Relaxed structures from a DFT study of the aqueous equilibrium [TiF5(H2O)]²⁻ + F⁻ ⇌ [TiF6]³⁻ + H2O

They can include metastable forms and fragments. Learned potentials proposed many of the starting structures.

A dissolved species (6 F and 1 Ti atoms, charge -3, doublet), relaxed in B3LYP-D4 in a continuum of water:
7
pbc="F F F"
Ti 0 0 0
F -1.783 0.565 -0.55
F 0.573 -0.127 -1.947
F -0.573 0.127 1.947
F 1.783 -0.565 0.55
F -0.588 -1.948 -0.051
F 0.588 1.948 0.051

A dissolved species (6 F and 1 Ti atoms, charge -3, doublet), relaxed in B3LYP-D4 in a continuum of water:
7
pbc="F F F"
Ti 0 0 0
F -1.098 0.945 -1.364
F -1.378 -1.44 0.001
F 1.378 1.44 0
F 1.007 -0.964 -1.477
F -1.007 0.964 1.477
F 1.097 -0.945 1.364

A dissolved species with 12 outer waters (6 F, 24 H, 12 O and 1 Ti atoms, charge -3, doublet), relaxed in B3LYP-D4 in a continuum of water:
43
pbc="F F F"
Ti 0.534 -0.163 -0.256
F -1 0.878 -0.761
F 1.403 0.261 -2.043
F -0.296 -0.607 1.546
F 2.124 -1.167 0.306
F -0.234 -1.822 -1.059
F 1.37 1.517 0.567
O -3.939 0.565 2.057
H -3.907 0.702 1.078
H -3.101 0.971 2.383
O -1.433 1.41 2.906
H -1.076 2.213 2.465
H -0.97 0.67 2.446
O -0.192 3.442 1.431
H 0.35 4.054 1.951
H 0.442 2.76 1.089
O -2.575 -1.895 2.093
H -3.178 -1.116 2.105
H -1.693 -1.485 1.924
O 2.605 2.464 -2.868
H 2.119 1.644 -2.597
H 3.189 2.179 -3.587
O 3.715 2.42 -0.283
H 3.488 2.538 -1.232
H 2.855 2.124 0.105
O 3.726 -0.914 -2.801
H 4.217 -0.724 -1.974
H 2.836 -0.548 -2.601
O -4.372 -1.555 -1.815
H -5.241 -1.867 -1.522
H -3.715 -2.121 -1.323
O -3.684 0.892 -0.679
H -2.702 0.888 -0.736
H -3.963 0.043 -1.097
O 4.624 -0.227 -0.176
H 3.761 -0.619 0.082
H 4.424 0.738 -0.22
O -2.518 -2.972 -0.451
H -2.636 -2.659 0.478
H -1.65 -2.57 -0.713
O 1.804 -3.552 1.507
H 1.937 -2.691 1.05
H 2.553 -4.096 1.225
